Relaxed structures from a DFT study of these cases:
- Hf on Ni's site in NiAl (Pm-3m)
- Hf on Al's site in NiAl (Pm-3m)

They can include metastable forms and reference structures, such as a clean host or a free molecule. Learned potentials proposed many of the starting structures, and made any amorphous part.

A periodic cell (Al108HfNi107), relaxed in r2SCAN:
216
Lattice="8.5921 8.5921 8.5921 -8.5921 8.5921 -8.5921 -8.5921 -8.5921 8.5921" pbc="T T T"
Al -7.045 7.045 -7.045
Ni -8.592 5.699 -5.699
Ni -5.687 5.687 -5.687
Ni -5.699 8.592 -5.699
Al -10.025 4.284 -4.284
Al -7.159 4.284 -4.284
Al -4.296 4.296 -4.296
Al -7.157 7.157 -4.281
Al -4.284 7.159 -4.284
Al -4.284 10.025 -4.284
Ni -11.452 2.861 -2.861
Ni -8.592 2.858 -2.858
Ni -5.732 2.861 -2.861
Ni -2.905 2.905 -2.905
Ni -8.592 5.727 -2.863
Ni -5.731 5.731 -2.86
Ni -2.861 5.732 -2.861
Ni -5.727 8.592 -2.863
Ni -2.858 8.592 -2.858
Ni -2.861 11.452 -2.861
Al -1.547 1.547 -1.547
Al -12.873 1.435 -1.435
Al -10.023 1.429 -1.429
Al -7.161 1.429 -1.429
Al -4.311 1.435 -1.435
Al -10.022 4.296 -1.43
Al -7.162 4.296 -1.43
Al -4.308 4.308 -1.433
Al -1.435 4.311 -1.435
Al -7.163 7.163 -1.431
Al -4.296 7.162 -1.43
Al -1.429 7.161 -1.429
Al -4.296 10.022 -1.43
Al -1.429 10.023 -1.429
Al -1.435 12.873 -1.435
Ni -14.378 0 0
Ni -11.479 0 0
Ni -8.592 0 0
Ni -5.706 0 0
Ni -2.806 0 0
Hf 0 0 0
Ni 0 2.806 0
Ni -11.455 2.865 0
Ni -8.592 2.862 0
Ni -5.729 2.865 0
Ni -2.893 2.893 0
Ni -8.592 5.73 0
Ni -5.734 5.734 0
Ni -2.865 5.729 0
Ni 0 5.706 0
Ni -5.73 8.592 0
Ni -2.862 8.592 0
Ni 0 8.592 0
Ni -2.865 11.455 0
Ni 0 11.479 0
Ni 0 14.378 0
Al -12.873 -1.435 1.435
Al -10.023 -1.429 1.429
Al -7.161 -1.429 1.429
Al -4.311 -1.435 1.435
Al -12.873 1.435 1.435
Al -10.023 1.429 1.429
Al -7.161 1.429 1.429
Al -4.311 1.435 1.435
Al -10.022 4.296 1.43
Al -7.162 4.296 1.43
Al -4.308 4.308 1.433
Al -1.435 4.311 1.435
Al 1.435 4.311 1.435
Al -7.163 7.163 1.431
Al -4.296 7.162 1.43
Al -1.429 7.161 1.429
Al 1.429 7.161 1.429
Al -4.296 10.022 1.43
Al -1.429 10.023 1.429
Al 1.429 10.023 1.429
Al -1.435 12.873 1.435
Al 1.435 12.873 1.435
Al -1.547 -1.547 1.547
Al -1.547 1.547 1.547
Al 1.547 1.547 1.547
Ni 0 0 2.806
Ni -11.452 -2.861 2.861
Ni -8.592 -2.858 2.858
Ni -5.732 -2.861 2.861
Ni -2.905 -2.905 2.905
Ni -11.455 0 2.865
Ni -8.592 0 2.862
Ni -5.729 0 2.865
Ni -2.893 0 2.893
Ni -11.452 2.861 2.861
Ni -8.592 2.858 2.858
Ni -5.732 2.861 2.861
Ni -2.905 2.905 2.905
Ni 0 2.893 2.893
Ni 2.905 2.905 2.905
Ni -8.592 5.727 2.863
Ni -5.731 5.731 2.86
Ni -2.861 5.732 2.861
Ni 0 5.729 2.865
Ni 2.861 5.732 2.861
Ni -5.727 8.592 2.863
Ni -2.858 8.592 2.858
Ni 0 8.592 2.862
Ni 2.858 8.592 2.858
Ni -2.861 11.452 2.861
Ni 0 11.455 2.865
Ni 2.861 11.452 2.861
Al -10.025 -4.284 4.284
Al -7.159 -4.284 4.284
Al -4.296 -4.296 4.296
Al -10.022 -1.43 4.296
Al -7.162 -1.43 4.296
Al -4.308 -1.433 4.308
Al -1.435 -1.435 4.311
Al -10.022 1.43 4.296
Al -7.162 1.43 4.296
Al -4.308 1.433 4.308
Al -1.435 1.435 4.311
Al 1.435 1.435 4.311
Al -10.025 4.284 4.284
Al -7.159 4.284 4.284
Al -4.296 4.296 4.296
Al -1.433 4.308 4.308
Al 1.433 4.308 4.308
Al 4.296 4.296 4.296
Al -7.157 7.157 4.281
Al -4.284 7.159 4.284
Al -1.43 7.162 4.296
Al 1.43 7.162 4.296
Al 4.284 7.159 4.284
Al -4.284 10.025 4.284
Al -1.43 10.022 4.296
Al 1.43 10.022 4.296
Al 4.284 10.025 4.284
Ni -8.592 -5.699 5.699
Ni -5.687 -5.687 5.687
Ni -8.592 -2.863 5.727
Ni -5.731 -2.86 5.731
Ni -2.861 -2.861 5.732
Ni -8.592 0 5.73
Ni -5.734 0 5.734
Ni -2.865 0 5.729
Ni 0 0 5.706
Ni -8.592 2.863 5.727
Ni -5.731 2.86 5.731
Ni -2.861 2.861 5.732
Ni 0 2.865 5.729
Ni 2.861 2.861 5.732
Ni -8.592 5.699 5.699
Ni -5.687 5.687 5.687
Ni -2.86 5.731 5.731
Ni 0 5.734 5.734
Ni 2.86 5.731 5.731
Ni 5.687 5.687 5.687
Ni -5.699 8.592 5.699
Ni -2.863 8.592 5.727
Ni 0 8.592 5.73
Ni 2.863 8.592 5.727
Ni 5.699 8.592 5.699
Al -7.045 -7.045 7.045
Al -7.045 7.045 7.045
Al 7.045 7.045 7.045
Al -7.157 -4.281 7.157
Al -4.284 -4.284 7.159
Al -7.163 -1.431 7.163
Al -4.296 -1.43 7.162
Al -1.429 -1.429 7.161
Al -7.163 1.431 7.163
Al -4.296 1.43 7.162
Al -1.429 1.429 7.161
Al 1.429 1.429 7.161
Al -7.157 4.281 7.157
Al -4.284 4.284 7.159
Al -1.43 4.296 7.162
Al 1.43 4.296 7.162
Al 4.284 4.284 7.159
Al -4.281 7.157 7.157
Al -1.431 7.163 7.163
Al 1.431 7.163 7.163
Al 4.281 7.157 7.157
Ni -5.699 -5.699 8.592
Ni -5.727 -2.863 8.592
Ni -2.858 -2.858 8.592
Ni -5.73 0 8.592
Ni -2.862 0 8.592
Ni 0 0 8.592
Ni -5.727 2.863 8.592
Ni -2.858 2.858 8.592
Ni 0 2.862 8.592
Ni 2.858 2.858 8.592
Ni -5.699 5.699 8.592
Ni -2.863 5.727 8.592
Ni 0 5.73 8.592
Ni 2.863 5.727 8.592
Ni 5.699 5.699 8.592
Al -4.284 -4.284 10.025
Al -4.296 -1.43 10.022
Al -1.429 -1.429 10.023
Al -4.296 1.43 10.022
Al -1.429 1.429 10.023
Al 1.429 1.429 10.023
Al -4.284 4.284 10.025
Al -1.43 4.296 10.022
Al 1.43 4.296 10.022
Al 4.284 4.284 10.025
Ni -2.861 -2.861 11.452
Ni -2.865 0 11.455
Ni 0 0 11.479
Ni -2.861 2.861 11.452
Ni 0 2.865 11.455
Ni 2.861 2.861 11.452
Al -1.435 -1.435 12.873
Al -1.435 1.435 12.873
Al 1.435 1.435 12.873
Ni 0 0 14.378

A periodic cell (Al107HfNi108), relaxed in r2SCAN:
216
Lattice="8.5921 8.5921 8.5921 -8.5921 8.5921 -8.5921 -8.5921 -8.5921 8.5921" pbc="T T T"
Ni -8.603 5.716 -5.717
Ni -5.717 5.716 -5.717
Ni -5.689 8.553 -5.689
Al -4.278 7.142 -4.278
Al -7.16 7.153 -4.289
Al -4.289 10.024 -4.289
Ni -8.592 2.864 -2.864
Ni -5.728 2.864 -2.864
Ni -8.59 5.723 -2.859
Ni -5.73 5.723 -2.859
Ni -2.864 5.728 -2.864
Ni -5.717 8.581 -2.852
Ni -2.859 8.594 -2.859
Ni -2.859 11.454 -2.859
Al -10.02 1.432 -1.432
Al -7.16 1.432 -1.433
Al -4.3 1.432 -1.432
Al -10.019 4.298 -1.434
Al -7.16 4.294 -1.43
Al -4.301 4.298 -1.434
Al -1.45 4.314 -1.45
Al -7.16 7.16 -1.428
Al -4.294 7.158 -1.427
Al -1.434 7.165 -1.434
Al -4.296 10.024 -1.428
Al -1.43 10.024 -1.43
Al -1.434 12.883 -1.434
Ni -8.59 0 0
Ni -5.73 0 0
Ni -11.444 2.875 -0.011
Ni -8.59 2.864 0
Ni -5.73 2.864 0
Ni -2.876 2.875 -0.011
Ni -0.039 2.903 -0.039
Ni -8.592 5.728 0
Ni -5.728 5.728 0
Ni -2.869 5.733 0.002
Ni -0.011 5.74 -0.011
Ni -5.728 8.592 0.002
Ni -2.864 8.592 0
Ni 0 8.594 0
Ni -2.864 11.456 0
Ni 0 11.454 0
Ni -0.011 14.308 -0.011
Al -10.02 -1.432 1.432
Al -7.16 -1.433 1.432
Al -4.3 -1.432 1.432
Al -12.839 1.432 1.432
Al -10.023 1.432 1.432
Al -7.16 1.432 1.432
Al -4.298 1.432 1.432
Al -1.481 1.432 1.432
Hf 1.432 1.432 1.432
Al -10.02 4.296 1.432
Al -7.16 4.297 1.432
Al -4.3 4.296 1.432
Al -1.439 4.303 1.432
Al 1.432 4.345 1.432
Al -7.16 7.159 1.432
Al -4.298 7.162 1.432
Al -1.432 7.164 1.432
Al 1.432 7.162 1.432
Al -4.295 10.024 1.432
Al -1.433 10.024 1.432
Al 1.432 10.024 1.432
Al -1.432 12.884 1.432
Al 1.432 12.887 1.432
Al 1.432 15.703 1.432
Ni -8.592 -2.864 2.864
Ni -5.728 -2.864 2.864
Ni -11.444 -0.011 2.875
Ni -8.59 0 2.864
Ni -5.73 0 2.864
Ni -2.876 -0.011 2.875
Ni -0.039 -0.039 2.903
Ni -11.444 2.875 2.875
Ni -8.59 2.864 2.864
Ni -5.73 2.864 2.864
Ni -2.876 2.875 2.875
Ni -0.039 2.903 2.903
Ni 2.903 2.903 2.903
Ni -8.592 5.728 2.864
Ni -5.728 5.728 2.864
Ni -2.869 5.733 2.862
Ni -0.011 5.74 2.875
Ni 2.875 5.74 2.875
Ni -5.728 8.592 2.862
Ni -2.864 8.592 2.864
Ni 0 8.594 2.864
Ni 2.864 8.594 2.864
Ni -2.864 11.456 2.864
Ni 0 11.454 2.864
Ni 2.864 11.454 2.864
Al -10.019 -1.434 4.298
Al -7.16 -1.43 4.294
Al -4.301 -1.434 4.298
Al -1.45 -1.45 4.314
Al -10.02 1.432 4.296
Al -7.16 1.432 4.297
Al -4.3 1.432 4.296
Al -1.439 1.432 4.303
Al 1.432 1.432 4.345
Al -10.019 4.298 4.298
Al -7.16 4.294 4.294
Al -4.301 4.298 4.298
Al -1.45 4.314 4.314
Al 1.432 4.303 4.303
Al 4.314 4.314 4.314
Al -7.16 7.16 4.292
Al -4.294 7.158 4.291
Al -1.434 7.165 4.298
Al 1.432 7.164 4.296
Al 4.298 7.165 4.298
Al -4.296 10.024 4.292
Al -1.43 10.024 4.294
Al 1.432 10.024 4.297
Al 4.294 10.024 4.294
Al -1.434 12.883 4.298
Al 1.432 12.884 4.296
Al 4.298 12.883 4.298
Ni -8.603 -5.717 5.716
Ni -5.717 -5.717 5.716
Ni -8.59 -2.859 5.723
Ni -5.73 -2.859 5.723
Ni -2.864 -2.864 5.728
Ni -8.592 0 5.728
Ni -5.728 0 5.728
Ni -2.869 0.002 5.733
Ni -0.011 -0.011 5.74
Ni -8.592 2.864 5.728
Ni -5.728 2.864 5.728
Ni -2.869 2.862 5.733
Ni -0.011 2.875 5.74
Ni 2.875 2.875 5.74
Ni -8.59 5.723 5.723
Ni -5.73 5.723 5.723
Ni -2.864 5.728 5.728
Ni 0.002 5.733 5.733
Ni 2.862 5.733 5.733
Ni 5.728 5.728 5.728
Ni -5.717 8.581 5.716
Ni -2.859 8.594 5.723
Ni 0 8.592 5.728
Ni 2.864 8.592 5.728
Ni 5.723 8.594 5.723
Ni -2.859 11.454 5.723
Ni 5.723 11.454 5.723
Al -4.278 -4.278 7.142
Al -4.278 7.142 7.142
Al 7.142 7.142 7.142
Al -7.16 -4.289 7.153
Al -7.16 -1.428 7.16
Al -4.294 -1.427 7.158
Al -1.434 -1.434 7.165
Al -7.16 1.432 7.159
Al -4.298 1.432 7.162
Al -1.432 1.432 7.164
Al 1.432 1.432 7.162
Al -7.16 4.292 7.16
Al -4.294 4.291 7.158
Al -1.434 4.298 7.165
Al 1.432 4.296 7.164
Al 4.298 4.298 7.165
Al -7.16 7.153 7.153
Al -1.427 7.158 7.158
Al 1.432 7.162 7.162
Al 4.291 7.158 7.158
Al -4.289 10.024 7.153
Al 7.153 10.024 7.153
Ni -5.689 -5.689 8.553
Ni -5.717 -2.852 8.581
Ni -2.859 -2.859 8.594
Ni -5.728 0.002 8.592
Ni -2.864 0 8.592
Ni 0 0 8.594
Ni -5.728 2.862 8.592
Ni -2.864 2.864 8.592
Ni 0 2.864 8.594
Ni 2.864 2.864 8.594
Ni -5.717 5.716 8.581
Ni -2.859 5.723 8.594
Ni 0 5.728 8.592
Ni 2.864 5.728 8.592
Ni 5.723 5.723 8.594
Ni -5.689 8.553 8.553
Ni -2.852 8.581 8.581
Ni 5.716 8.581 8.581
Ni 8.553 8.553 8.553
Al -4.289 -4.289 10.024
Al -4.296 -1.428 10.024
Al -1.43 -1.43 10.024
Al -4.295 1.432 10.024
Al -1.433 1.432 10.024
Al 1.432 1.432 10.024
Al -4.296 4.292 10.024
Al -1.43 4.294 10.024
Al 1.432 4.297 10.024
Al 4.294 4.294 10.024
Al -4.289 7.153 10.024
Al 7.153 7.153 10.024
Ni -2.859 -2.859 11.454
Ni -2.864 0 11.456
Ni 0 0 11.454
Ni -2.864 2.864 11.456
Ni 0 2.864 11.454
Ni 2.864 2.864 11.454
Ni -2.859 5.723 11.454
Ni 5.723 5.723 11.454
Al -1.434 -1.434 12.883
Al -1.432 1.432 12.884
Al 1.432 1.432 12.887
Al -1.434 4.298 12.883
Al 1.432 4.296 12.884
Al 4.298 4.298 12.883
Ni -0.011 -0.011 14.308
Al 1.432 1.432 15.703
